Relaxed structures from a DFT study of interstitial Cu at the antiphase boundary on (110) in GaAs (F-43m); after sliding sideways from the ideal structure

They can include metastable forms, forms that only their symmetry keeps from distorting, and reference structures, such as a clean host or a free molecule. Many lattices were held, and may come from another functional. Learned potentials proposed many of the starting structures, and made any amorphous part.

A periodic cell with the fault and a point defect at one site (108 As, 1 Cu and 108 Ga atoms, charge +1), relaxed in r2SCAN:
217
Lattice="0 11.3437 0 -12.0318 0 0 0 0 36.1827" pbc="T T T"
As -7.989 10.062 0.949
As -0.031 10.061 0.949
Cu -10.026 0.196 0.971
Ga -10.024 3.034 0.966
Ga -6.007 2.992 0.962
Ga -2.01 2.992 0.963
As -8.006 4.415 0.951
As -4.008 4.414 0.951
As -0.011 4.415 0.951
Ga -10.025 8.621 0.961
Ga -5.956 8.613 0.965
Ga -2.065 8.613 0.965
As -4.01 10.101 0.952
Ga -7.99 0.157 2.989
Ga -4.008 0.155 2.969
Ga -0.027 0.157 2.989
As -10.025 1.61 3.028
As -6.005 1.587 2.98
As -2.012 1.587 2.981
Ga -12.027 5.828 2.954
Ga -8.022 5.828 2.955
Ga -4.008 5.817 2.96
As -10.025 7.247 2.993
As -6.013 7.241 2.995
As -2.004 7.242 2.995
Ga -6.009 3.013 4.998
Ga -2.007 3.013 4.998
As -8.005 4.44 4.965
As -4.008 4.429 4.967
As -0.012 4.441 4.965
Ga -10.024 8.684 4.999
Ga -6.01 8.69 4.997
Ga -2.007 8.69 4.997
As -12.027 10.094 4.974
As -8.021 10.095 4.973
As -4.008 10.103 4.967
Ga -10.024 3.073 5.072
As -10.024 1.494 6.972
As -6.011 1.499 6.96
As -2.005 1.5 6.96
As -10.024 7.17 6.961
As -6.011 7.174 6.959
As -2.005 7.174 6.959
Ga -8.013 0.044 7.073
Ga -4.008 0.042 7.072
Ga -0.004 0.044 7.073
Ga -8.015 5.72 7.075
Ga -4.008 5.715 7.071
Ga -0.002 5.72 7.075
Ga -8.017 4.214 8.963
Ga -4.008 4.214 8.961
Ga 0.001 4.214 8.963
Ga -12.03 9.885 8.963
Ga -8.019 9.885 8.963
Ga -4.008 9.886 8.962
As -10.024 2.762 9.069
As -6.013 2.759 9.063
As -2.003 2.759 9.063
As -10.024 8.431 9.062
As -6.013 8.432 9.063
As -2.004 8.431 9.063
Ga -10.024 1.235 11.037
Ga -6.013 1.236 11.033
Ga -2.003 1.236 11.033
Ga -10.024 6.908 11.033
Ga -6.013 6.908 11.033
Ga -2.003 6.908 11.033
As -12.029 5.5 11.053
As -8.019 5.5 11.053
As -4.008 5.499 11.052
As -12.03 11.171 11.053
As -8.019 11.171 11.053
As -4.008 11.171 11.053
As -10.025 2.68 13.027
As -6.014 2.678 13.025
As -2.004 2.679 13.026
As -10.025 8.35 13.025
As -6.014 8.35 13.025
As -2.004 8.35 13.026
Ga -8.019 4.094 13.056
Ga -4.009 4.093 13.056
Ga 0.001 4.094 13.056
Ga -8.02 9.765 13.056
Ga -4.009 9.765 13.057
Ga 0.001 9.765 13.056
Ga -10.026 1.257 15.04
Ga -6.016 1.257 15.039
Ga -2.005 1.257 15.039
As -8.021 5.514 15.048
As -4.01 5.514 15.048
As 0 5.514 15.048
Ga -10.026 6.929 15.039
Ga -6.016 6.929 15.039
Ga -2.005 6.929 15.039
As -8.021 11.185 15.048
As -4.01 11.185 15.048
As 0 11.185 15.048
As -10.027 2.677 17.045
As -6.016 2.677 17.045
As -2.006 2.677 17.045
Ga -8.021 4.093 17.047
Ga -4.011 4.093 17.046
Ga 0 4.093 17.047
As -10.027 8.349 17.045
As -6.016 8.349 17.045
As -2.006 8.349 17.045
Ga -8.021 9.765 17.047
Ga -4.011 9.765 17.047
Ga 0 9.765 17.047
As -8.023 5.513 19.042
As -4.012 5.513 19.042
As -0.001 5.513 19.042
As -8.022 11.185 19.042
As -4.012 11.185 19.042
As -0.001 11.185 19.042
Ga -10.028 1.256 19.054
Ga -6.017 1.256 19.054
Ga -2.007 1.256 19.054
Ga -10.028 6.928 19.054
Ga -6.017 6.928 19.054
Ga -2.007 6.928 19.054
Ga -8.022 4.093 21.037
Ga -4.012 4.093 21.037
Ga -0.001 4.093 21.037
Ga -8.022 9.764 21.036
Ga -4.012 9.765 21.036
Ga -0.001 9.764 21.037
As -10.028 2.678 21.065
As -6.017 2.678 21.065
As -2.006 2.678 21.065
As -10.028 8.35 21.065
As -6.017 8.35 21.065
As -2.006 8.35 21.065
As -8.022 5.498 23.038
As -4.012 5.498 23.038
As -0.001 5.498 23.038
As -8.022 11.17 23.037
As -4.012 11.17 23.037
As -0.002 11.17 23.038
Ga -10.028 1.234 23.06
Ga -6.017 1.235 23.06
Ga -2.007 1.235 23.06
Ga -10.028 6.906 23.061
Ga -6.017 6.907 23.06
Ga -2.007 6.907 23.06
As -10.029 2.759 25.026
As -6.018 2.758 25.027
As -2.008 2.758 25.027
As -10.029 8.43 25.028
As -6.018 8.43 25.028
As -2.008 8.43 25.028
Ga -8.023 4.212 25.13
Ga -4.013 4.212 25.13
Ga -0.002 4.212 25.13
Ga -8.023 9.883 25.129
Ga -4.013 9.883 25.13
Ga -0.002 9.883 25.129
Ga -8.023 0.044 27.017
Ga -4.014 0.044 27.017
Ga -0.004 0.044 27.017
Ga -8.024 5.716 27.017
Ga -4.013 5.716 27.018
Ga -0.003 5.716 27.017
As -10.029 1.497 27.127
As -6.019 1.498 27.129
As -2.009 1.498 27.129
As -10.029 7.17 27.13
As -6.019 7.17 27.13
As -2.009 7.17 27.129
Ga -10.029 3.023 29.082
Ga -6.018 3.02 29.088
Ga -2.008 3.021 29.088
As -8.023 4.43 29.118
As -4.013 4.429 29.118
As -0.004 4.43 29.118
Ga -10.03 8.693 29.088
Ga -6.018 8.692 29.089
Ga -2.009 8.692 29.088
As -8.024 10.101 29.117
As -4.014 10.103 29.118
As -0.004 10.102 29.117
Ga -8.017 0.159 31.114
Ga -4.013 0.159 31.115
Ga -0.009 0.159 31.114
As -10.029 1.57 31.084
As -6.016 1.578 31.093
As -2.01 1.578 31.094
Ga -8.021 5.838 31.111
Ga -4.013 5.83 31.116
Ga -0.006 5.837 31.111
As -10.029 7.249 31.092
As -6.015 7.251 31.095
As -2.011 7.251 31.094
Ga -10.027 3.047 33.036
Ga -6.013 2.989 33.102
Ga -2.01 2.99 33.102
As -8.008 4.422 33.122
As -4.012 4.411 33.12
As -0.014 4.423 33.123
Ga -10.028 8.661 33.1
Ga -6.013 8.665 33.104
Ga -2.011 8.665 33.103
As -8.024 10.075 33.113
As -4.012 10.085 33.12
As -0.001 10.076 33.113
Ga -7.991 0.154 35.093
Ga -4.01 0.154 35.114
Ga -0.029 0.154 35.094
As -10.026 1.603 35.091
As -6.007 1.586 35.129
As -2.013 1.585 35.13
Ga -12.03 5.826 35.128
Ga -8.023 5.826 35.128
Ga -4.01 5.817 35.123
As -10.026 7.246 35.116
As -6.015 7.242 35.118
As -2.006 7.242 35.117

A periodic cell with the fault and a point defect at one site (108 As, 1 Cu and 108 Ga atoms, charge +1), relaxed in r2SCAN:
217
Lattice="0 11.3437 0 -12.0318 0 0 0 0 36.1827" pbc="T T T"
As -12.03 4.414 0.948
As -8.019 4.414 0.948
As -4.008 4.414 0.948
As -12.029 10.086 0.948
As -8.019 10.086 0.948
As -4.008 10.086 0.948
Ga -10.024 2.999 0.959
Ga -6.013 2.999 0.958
Ga -2.003 2.998 0.959
Ga -10.024 8.67 0.958
Ga -6.013 8.671 0.958
Ga -2.003 8.67 0.959
Ga -12.03 0.163 2.941
Ga -8.019 0.162 2.941
Ga -4.008 0.162 2.942
Ga -12.03 5.833 2.942
Ga -8.019 5.834 2.942
Ga -4.008 5.834 2.941
As -10.024 1.578 2.971
As -6.013 1.577 2.97
As -2.003 1.577 2.971
As -10.024 7.248 2.969
As -6.013 7.249 2.971
As -2.003 7.249 2.971
As -12.03 4.428 4.945
As -8.018 4.428 4.945
As -4.008 4.429 4.944
As -12.029 10.101 4.943
As -8.018 10.101 4.943
As -4.008 10.1 4.944
Ga -10.024 3.019 4.966
Ga -6.013 3.019 4.965
Ga -2.003 3.019 4.966
Ga -10.024 8.692 4.962
Ga -6.013 8.691 4.965
Ga -2.002 8.692 4.965
As -10.024 1.495 6.934
As -6.013 1.496 6.934
As -2.004 1.496 6.935
As -10.024 7.167 6.929
As -6.014 7.168 6.935
As -2.003 7.168 6.935
Ga -12.03 0.042 7.035
Ga -8.018 0.042 7.035
Ga -4.009 0.041 7.037
Ga -12.03 5.714 7.036
Ga -8.019 5.714 7.036
Ga -4.008 5.715 7.035
Ga -8.019 4.21 8.925
Ga -4.009 4.213 8.924
Ga 0 4.21 8.926
Ga -8.017 9.881 8.923
Ga -4.01 9.883 8.928
Ga -0.002 9.881 8.923
As -10.025 2.756 9.036
As -6.013 2.757 9.035
As -2.006 2.757 9.035
As -10.025 8.429 9.028
As -6.014 8.426 9.038
As -2.006 8.426 9.038
Ga -10.026 1.23 10.99
Ga -6.011 1.239 10.996
Ga -2.009 1.238 10.996
As -8.019 5.494 11.03
As -4.011 5.494 11.029
As -0.002 5.495 11.03
Ga -10.026 6.896 10.974
Ga -6.013 6.906 10.999
Ga -2.008 6.906 10.998
As -8.016 11.172 11.022
As -4.011 11.166 11.031
As -0.005 11.172 11.022
As -10.027 8.393 12.946
As -10.029 2.665 13.001
As -6.016 2.677 13.006
As -2.008 2.677 13.006
Ga -12.027 4.08 13.018
Ga -8.03 4.08 13.018
Ga -4.012 4.096 13.028
As -6.015 8.344 13.007
As -2.008 8.345 13.007
Ga -7.999 9.785 13.026
Ga -4.012 9.766 13.031
Ga -0.023 9.784 13.026
Ga -10.028 6.997 14.917
Ga -10.029 1.253 15.008
Ga -6.017 1.255 15.01
Ga -2.009 1.254 15.009
As -8.023 5.513 15.029
As -4.013 5.513 15.032
As -0.002 5.514 15.03
Ga -6.008 6.946 15.028
Ga -2.018 6.947 15.028
As -8.023 11.182 15.041
As -4.013 11.182 15.034
As -0.002 11.181 15.041
As -10.029 2.66 17.043
As -5.987 2.653 17.043
As -2.04 2.653 17.042
Ga -7.974 4.05 17.043
Ga -4.014 4.121 17.042
Ga -0.054 4.05 17.043
Cu -10.028 5.645 17.033
As -2.018 8.35 17.043
As -10.029 8.353 17.042
As -6.009 8.35 17.043
Ga -8.002 9.769 17.042
Ga -4.013 9.782 17.042
Ga -0.024 9.768 17.043
As -8.025 11.181 19.044
As -0.004 11.181 19.045
Ga -10.03 1.251 19.078
Ga -6.018 1.254 19.076
Ga -2.01 1.254 19.076
As -8.025 5.513 19.055
As -4.015 5.513 19.053
As -0.006 5.513 19.056
Ga -6.01 6.946 19.057
Ga -2.02 6.946 19.058
As -4.014 11.182 19.05
Ga -10.032 6.992 19.165
As -10.03 2.664 21.084
As -6.018 2.675 21.079
As -2.01 2.676 21.079
Ga -12.029 4.079 21.068
Ga -8.031 4.079 21.067
Ga -4.015 4.095 21.056
As -6.018 8.344 21.078
As -2.01 8.344 21.079
As -10.03 8.39 21.137
Ga -8.003 9.783 21.059
Ga -4.014 9.765 21.054
Ga -0.025 9.783 21.059
Ga -10.03 1.228 23.095
Ga -6.015 1.237 23.09
Ga -2.013 1.237 23.089
As -8.021 5.493 23.055
As -4.014 5.493 23.056
As -0.005 5.494 23.056
Ga -10.029 6.894 23.11
Ga -6.016 6.905 23.087
Ga -2.011 6.905 23.087
As -8.02 11.17 23.063
As -4.014 11.165 23.054
As -0.008 11.17 23.062
As -10.028 2.754 25.05
As -6.016 2.755 25.05
As -2.009 2.755 25.049
As -6.016 8.424 25.047
As -2.008 8.424 25.047
As -10.028 8.426 25.056
Ga -8.022 4.208 25.16
Ga -4.013 4.211 25.16
Ga -0.003 4.208 25.16
Ga -8.02 9.879 25.162
Ga -4.013 9.882 25.157
Ga -0.005 9.879 25.161
Ga -8.022 0.039 27.05
Ga -4.012 0.039 27.048
Ga -0.002 0.039 27.049
Ga -8.022 5.712 27.049
Ga -4.012 5.712 27.049
Ga -0.002 5.712 27.049
As -6.017 7.165 27.15
As -2.007 7.166 27.15
As -10.028 1.493 27.151
As -6.017 1.493 27.15
As -2.007 1.493 27.15
As -10.028 7.164 27.155
Ga -10.026 3.017 29.119
Ga -6.015 3.017 29.119
Ga -2.005 3.016 29.119
As -8.02 4.425 29.14
As -4.01 4.426 29.14
As 0 4.425 29.14
Ga -10.026 8.689 29.122
Ga -6.015 8.689 29.119
Ga -2.005 8.689 29.119
As -8.021 10.098 29.141
As -4.01 10.098 29.14
As 0 10.098 29.141
Ga -8.021 0.161 31.143
Ga -4.01 0.16 31.142
Ga 0.001 0.16 31.143
As -10.026 1.576 31.114
As -6.015 1.575 31.114
As -2.005 1.575 31.114
Ga -8.02 5.832 31.143
Ga -4.01 5.832 31.143
Ga 0.001 5.832 31.143
As -10.026 7.247 31.115
As -6.015 7.247 31.113
As -2.004 7.247 31.113
Ga -10.025 2.998 33.125
Ga -6.014 2.998 33.125
Ga -2.004 2.998 33.126
As -12.03 4.413 33.137
As -8.019 4.413 33.137
As -4.009 4.413 33.137
Ga -10.025 8.67 33.126
Ga -6.014 8.67 33.125
Ga -2.003 8.67 33.125
As -12.03 10.085 33.137
As -8.02 10.085 33.136
As -4.009 10.085 33.136
Ga -12.03 0.163 35.133
Ga -8.019 0.162 35.133
Ga -4.009 0.162 35.133
As -10.024 1.579 35.133
As -6.014 1.578 35.133
As -2.004 1.578 35.133
Ga -12.03 5.834 35.134
Ga -8.019 5.834 35.134
Ga -4.009 5.834 35.133
As -10.025 7.25 35.134
As -6.014 7.25 35.133
As -2.003 7.251 35.133

A periodic cell with the fault and a point defect at one site (108 As, 1 Cu and 108 Ga atoms, charge +1), relaxed in r2SCAN:
217
Lattice="0 11.3437 0 -12.0318 0 0 0 0 36.1827" pbc="T T T"
Ga -10.032 3.013 0.935
Ga -6.016 2.997 0.945
Ga -2.001 3.012 0.935
As -8.02 4.417 0.94
As -4.012 4.417 0.94
As -0.001 4.427 0.935
Ga -10.012 8.658 0.945
Ga -6.016 8.669 0.947
Ga -2.021 8.658 0.945
As -8.02 10.09 0.939
As -4.012 10.09 0.939
As 0 10.059 0.895
Ga 0 0.124 2.857
Ga -8.01 0.15 2.94
Ga -4.022 0.15 2.939
Ga -8.021 5.838 2.928
Ga -4.011 5.838 2.928
Ga 0 5.839 2.928
As -10.024 1.579 2.963
As -6.016 1.582 2.966
As -2.008 1.579 2.963
As -10.027 7.256 2.974
As -6.016 7.253 2.966
As -2.004 7.256 2.975
As -8.009 10.105 4.948
As -4.022 10.105 4.948
As 0 10.095 4.938
Ga -6.015 3.004 4.972
Ga -9.98 3.055 4.969
Ga -2.051 3.055 4.97
As 0.001 4.44 4.951
As -7.994 4.455 4.951
As -4.036 4.455 4.951
Ga -9.999 8.692 4.976
Ga -6.016 8.676 4.973
Ga -2.032 8.692 4.976
Cu -12.03 1.377 5.151
As -10.028 7.177 6.945
As -2.002 7.176 6.945
As -10.013 1.498 6.957
As -6.015 1.505 6.951
As -2.017 1.498 6.958
As -6.015 7.175 6.951
Ga -7.999 0.022 7.052
Ga -4.031 0.022 7.052
Ga -12.031 5.718 7.067
Ga -8.021 5.721 7.067
Ga -4.009 5.721 7.067
Ga 0.001 11.305 7.165
Ga -12.03 4.227 8.963
Ga -8.019 4.218 8.956
Ga -4.01 4.218 8.956
Ga -12.03 9.815 9.045
Ga -8.016 9.892 8.964
Ga -4.013 9.892 8.964
As -10.031 2.768 9.065
As -6.014 2.761 9.056
As -1.998 2.768 9.065
As -10.006 8.414 9.063
As -6.014 8.431 9.057
As -2.022 8.414 9.063
Ga -10.02 1.241 11.034
Ga -6.014 1.243 11.031
Ga -2.008 1.241 11.035
Ga -10.019 6.901 11.043
Ga -6.013 6.911 11.034
Ga -2.008 6.901 11.044
As -12.03 5.501 11.058
As -8.015 5.495 11.053
As -4.012 5.495 11.053
As -12.03 11.178 11.07
As -8.018 11.174 11.052
As -4.01 11.174 11.053
As -10.023 2.679 13.028
As -6.013 2.677 13.028
As -2.003 2.679 13.029
As -10.022 8.351 13.029
As -6.013 8.351 13.026
As -2.005 8.351 13.029
Ga -12.029 4.093 13.062
Ga -8.016 4.094 13.06
Ga -4.01 4.093 13.061
Ga -12.029 9.762 13.07
Ga -8.018 9.768 13.059
Ga -4.009 9.768 13.059
Ga -10.023 1.257 15.045
Ga -6.013 1.257 15.045
Ga -2.004 1.257 15.045
Ga -10.023 6.929 15.045
Ga -6.013 6.93 15.044
Ga -2.004 6.928 15.046
As -12.029 5.514 15.052
As -8.018 5.513 15.051
As -4.009 5.513 15.051
As -12.029 11.186 15.055
As -8.018 11.185 15.051
As -4.008 11.185 15.052
As -10.024 2.677 17.049
As -6.014 2.676 17.049
As -2.004 2.677 17.049
As -10.024 8.348 17.05
As -6.014 8.348 17.049
As -2.003 8.348 17.05
Ga -12.03 4.093 17.053
Ga -8.019 4.093 17.052
Ga -4.009 4.093 17.053
Ga -12.03 9.764 17.055
Ga -8.019 9.764 17.052
Ga -4.009 9.764 17.053
As -8.02 5.512 19.046
As -4.01 5.512 19.047
As 0.001 5.512 19.047
As -8.021 11.184 19.046
As -4.01 11.184 19.046
As 0.001 11.185 19.047
Ga -10.026 1.256 19.061
Ga -6.015 1.256 19.061
Ga -2.005 1.256 19.061
Ga -10.026 6.928 19.062
Ga -6.015 6.928 19.061
Ga -2.005 6.928 19.062
Ga -8.022 4.093 21.044
Ga -4.012 4.093 21.044
Ga -0.001 4.093 21.044
Ga -8.022 9.765 21.044
Ga -4.011 9.765 21.044
Ga -0.001 9.765 21.044
As -10.027 2.678 21.07
As -6.017 2.677 21.07
As -2.006 2.678 21.07
As -10.027 8.349 21.07
As -6.017 8.349 21.07
As -2.006 8.349 21.07
As -8.023 5.498 23.043
As -4.013 5.498 23.043
As -0.002 5.498 23.043
As -8.023 11.17 23.043
As -4.013 11.17 23.043
As -0.002 11.17 23.043
Ga -10.028 1.236 23.069
Ga -6.018 1.235 23.069
Ga -2.008 1.236 23.069
Ga -10.029 6.907 23.069
Ga -6.018 6.907 23.069
Ga -2.007 6.907 23.069
As -10.029 2.759 25.034
As -6.019 2.759 25.034
As -2.008 2.759 25.034
As -10.029 8.431 25.034
As -6.019 8.431 25.034
As -2.008 8.431 25.034
Ga -8.024 4.213 25.138
Ga -4.014 4.213 25.138
Ga -0.003 4.213 25.138
Ga -8.024 9.885 25.139
Ga -4.013 9.885 25.138
Ga -0.003 9.885 25.138
Ga -8.024 0.045 27.027
Ga -4.014 0.045 27.027
Ga -0.003 0.046 27.025
Ga -8.024 5.717 27.026
Ga -4.014 5.717 27.026
Ga -0.003 5.717 27.026
As -10.03 1.499 27.135
As -6.019 1.499 27.135
As -2.008 1.499 27.135
As -10.029 7.171 27.135
As -6.019 7.171 27.135
As -2.008 7.171 27.135
Ga -10.029 3.023 29.097
Ga -6.019 3.022 29.097
Ga -2.009 3.023 29.097
As -8.024 4.432 29.124
As -4.014 4.432 29.124
As -0.003 4.431 29.125
Ga -10.029 8.694 29.097
Ga -6.019 8.694 29.097
Ga -2.009 8.694 29.097
As -8.024 10.103 29.125
As -4.014 10.103 29.125
As -0.003 10.103 29.122
Ga -8.023 0.165 31.121
Ga -4.014 0.165 31.121
Ga -0.003 0.165 31.117
As -10.029 1.58 31.1
As -6.019 1.58 31.099
As -2.008 1.58 31.1
Ga -8.023 5.837 31.121
Ga -4.014 5.837 31.121
Ga -0.003 5.837 31.121
As -10.029 7.252 31.1
As -6.018 7.253 31.1
As -2.008 7.252 31.099
Ga -10.027 3.002 33.105
Ga -6.018 2.999 33.105
Ga -2.008 3.002 33.105
As -8.022 4.416 33.122
As -4.014 4.416 33.122
As -0.002 4.416 33.122
Ga -10.026 8.673 33.105
Ga -6.018 8.672 33.108
Ga -2.01 8.673 33.105
As -8.022 10.089 33.124
As -4.013 10.089 33.124
As -0.002 10.086 33.116
Ga -8.021 0.164 35.116
Ga -4.014 0.164 35.116
Ga -0.001 0.172 35.096
As -10.026 1.582 35.123
As -6.017 1.582 35.123
As -2.008 1.582 35.122
Ga -8.02 5.833 35.114
Ga -4.014 5.833 35.114
Ga -0.001 5.841 35.109
As -10.024 7.251 35.119
As -6.017 7.252 35.124
As -2.01 7.251 35.119

A periodic cell with the fault and a point defect at one site (108 As, 1 Cu and 108 Ga atoms, charge +1), relaxed in r2SCAN:
217
Lattice="0 11.3437 0 -12.0318 0 0 0 0 36.1827" pbc="T T T"
Ga -10.026 2.998 0.966
Ga -6.015 2.998 0.965
Ga -2.005 2.998 0.966
As -8.021 4.413 0.952
As -4.01 4.413 0.952
As 0.001 4.413 0.952
Ga -10.026 8.67 0.965
Ga -6.015 8.67 0.965
Ga -2.005 8.67 0.965
As -8.021 10.085 0.952
As -4.01 10.085 0.952
As 0.001 10.085 0.952
Ga -8.021 0.161 2.948
Ga -4.01 0.161 2.948
Ga 0 0.161 2.948
Ga -8.021 5.833 2.948
Ga -4.01 5.833 2.948
Ga 0 5.833 2.949
As -10.026 1.577 2.975
As -6.015 1.577 2.975
As -2.005 1.577 2.975
As -10.026 7.248 2.975
As -6.016 7.248 2.975
As -2.005 7.248 2.975
As -8.021 4.427 4.948
As -4.011 4.427 4.948
As 0 4.427 4.949
As -8.021 10.099 4.948
As -4.011 10.099 4.948
As 0 10.099 4.948
Ga -10.027 3.018 4.973
Ga -6.016 3.018 4.972
Ga -2.005 3.018 4.973
Ga -10.026 8.69 4.972
Ga -6.016 8.69 4.972
Ga -2.005 8.69 4.972
As -10.027 1.494 6.939
As -6.016 1.494 6.939
As -2.006 1.495 6.939
As -10.027 7.166 6.938
As -6.016 7.166 6.938
As -2.006 7.166 6.938
Ga -8.021 0.041 7.042
Ga -4.011 0.041 7.043
Ga 0 0.041 7.041
Ga -8.021 5.712 7.042
Ga -4.011 5.712 7.042
Ga 0 5.712 7.043
Ga -8.021 4.209 8.931
Ga -4.011 4.209 8.93
Ga -0.001 4.209 8.931
Ga -8.022 9.88 8.93
Ga -4.011 9.88 8.93
Ga 0 9.88 8.929
As -10.027 2.755 9.04
As -6.016 2.754 9.04
As -2.006 2.755 9.04
As -10.027 8.426 9.04
As -6.016 8.426 9.04
As -2.006 8.426 9.04
Ga -10.026 1.231 11
Ga -6.016 1.231 11
Ga -2.007 1.231 11.001
As -8.021 5.494 11.03
As -4.011 5.494 11.03
As 0 5.494 11.03
Ga -10.026 6.903 11
Ga -6.016 6.904 11.001
Ga -2.006 6.902 11
As -8.021 11.165 11.03
As -4.011 11.165 11.03
As 0 11.167 11.027
As -10.026 2.675 13.004
As -6.016 2.673 13.003
As -2.006 2.675 13.004
Ga -8.02 4.09 13.026
Ga -4.012 4.09 13.025
Ga 0 4.09 13.026
As -10.026 8.345 13.004
As -6.016 8.346 13.004
As -2.006 8.345 13.004
Ga -8.021 9.762 13.027
Ga -4.011 9.762 13.026
Ga 0 9.759 13.019
Ga -10.02 1.259 15.01
Ga -6.016 1.258 15.011
Ga -2.012 1.259 15.01
As -8.019 5.509 15.029
As -4.013 5.509 15.029
As 0 5.512 15.028
Ga -10.023 6.924 15.007
Ga -6.016 6.929 15.012
Ga -2.009 6.923 15.007
As -8.02 11.184 15.029
As -4.012 11.183 15.028
As 0 11.193 15.016
As -10.028 2.683 17.025
As -6.016 2.675 17.029
As -2.003 2.683 17.025
Ga -8.017 4.095 17.024
Ga -4.015 4.095 17.024
Ga 0 4.1 17.023
As -10.014 8.339 17.03
As -2.018 8.338 17.03
As -6.016 8.351 17.027
Ga 0 9.717 16.953
Ga -8.018 9.772 17.023
Ga -4.014 9.772 17.023
Ga -9.997 1.261 19.018
Ga -6.016 1.263 19.034
Ga -2.036 1.262 19.018
As -8.02 5.523 19.023
As -4.012 5.523 19.023
As 0 5.515 19.027
Ga -10.029 6.936 19.048
Ga -6.016 6.947 19.04
Ga -2.003 6.935 19.048
As -8.012 11.175 19.04
As -4.02 11.175 19.039
As 0 11.154 18.994
Cu -0.003 1.252 21.038
Ga -0.001 4.14 21.044
Ga -7.958 4.152 21.037
Ga -4.075 4.153 21.037
Ga 0 9.729 21.037
Ga -8.014 9.768 21.042
Ga -4.017 9.768 21.041
As -9.99 2.702 21.076
As -6.016 2.66 21.068
As -2.044 2.703 21.076
As -10.014 8.346 21.069
As -6.015 8.346 21.068
As -2.016 8.345 21.069
As -4.02 11.157 23.05
Ga -9.992 1.241 23.113
Ga -6.015 1.238 23.089
Ga -2.04 1.242 23.113
As -8.019 5.504 23.061
As -4.011 5.504 23.062
As 0.001 5.5 23.064
Ga -10.027 6.912 23.075
Ga -6.015 6.922 23.082
Ga -2.003 6.912 23.075
As -8.011 11.158 23.05
As 0 11.151 23.083
As -6.015 2.754 25.049
As -10.016 8.42 25.047
As -2.014 8.42 25.047
As -10.027 2.768 25.057
As -2.003 2.768 25.057
As -6.015 8.429 25.051
Ga -8.014 4.215 25.162
Ga -4.016 4.215 25.162
Ga 0.001 4.221 25.166
Ga 0.001 9.845 25.227
Ga -8.018 9.888 25.163
Ga -4.013 9.888 25.163
Ga -8.018 0.042 27.054
Ga -4.012 0.042 27.054
Ga 0.001 0.063 27.069
Ga -8.017 5.713 27.055
Ga -4.013 5.713 27.055
Ga 0.001 5.717 27.06
As -10.02 1.501 27.155
As -6.015 1.498 27.154
As -2.01 1.501 27.155
As -10.023 7.167 27.155
As -6.015 7.17 27.154
As -2.007 7.167 27.155
Ga -10.025 3.021 29.13
Ga -6.015 3.018 29.127
Ga -2.005 3.021 29.13
As -8.019 4.428 29.145
As -4.011 4.428 29.145
As 0.001 4.428 29.147
Ga -10.024 8.691 29.126
Ga -6.015 8.691 29.125
Ga -2.007 8.691 29.126
As -8.02 10.1 29.145
As -4.01 10.101 29.145
As 0.001 10.099 29.146
Ga -4.01 0.161 31.15
As -10.026 1.576 31.119
As -6.015 1.576 31.118
As -2.005 1.576 31.119
Ga -8.02 5.833 31.15
Ga -4.01 5.834 31.15
As -10.026 7.248 31.117
As -6.015 7.249 31.117
As -2.005 7.249 31.117
Ga -8.02 0.161 31.15
Ga 0.001 0.161 31.151
Ga 0 5.834 31.151
Ga -10.026 2.998 33.133
Ga -6.016 2.998 33.132
Ga -2.005 2.998 33.133
As -8.021 4.414 33.141
As -4.01 4.414 33.141
As 0 4.414 33.141
Ga -10.026 8.67 33.132
Ga -6.016 8.67 33.132
Ga -2.005 8.67 33.133
As -8.021 10.085 33.141
As -4.01 10.085 33.141
As 0 10.085 33.142
Ga -8.021 0.162 35.141
Ga -4.01 0.162 35.14
Ga 0 0.162 35.141
As -10.026 1.578 35.138
As -6.016 1.578 35.137
As -2.005 1.578 35.138
Ga -8.021 5.834 35.141
Ga -4.01 5.834 35.14
Ga 0 5.834 35.141
As -10.026 7.25 35.137
As -2.005 7.25 35.137
As -6.016 7.25 35.137
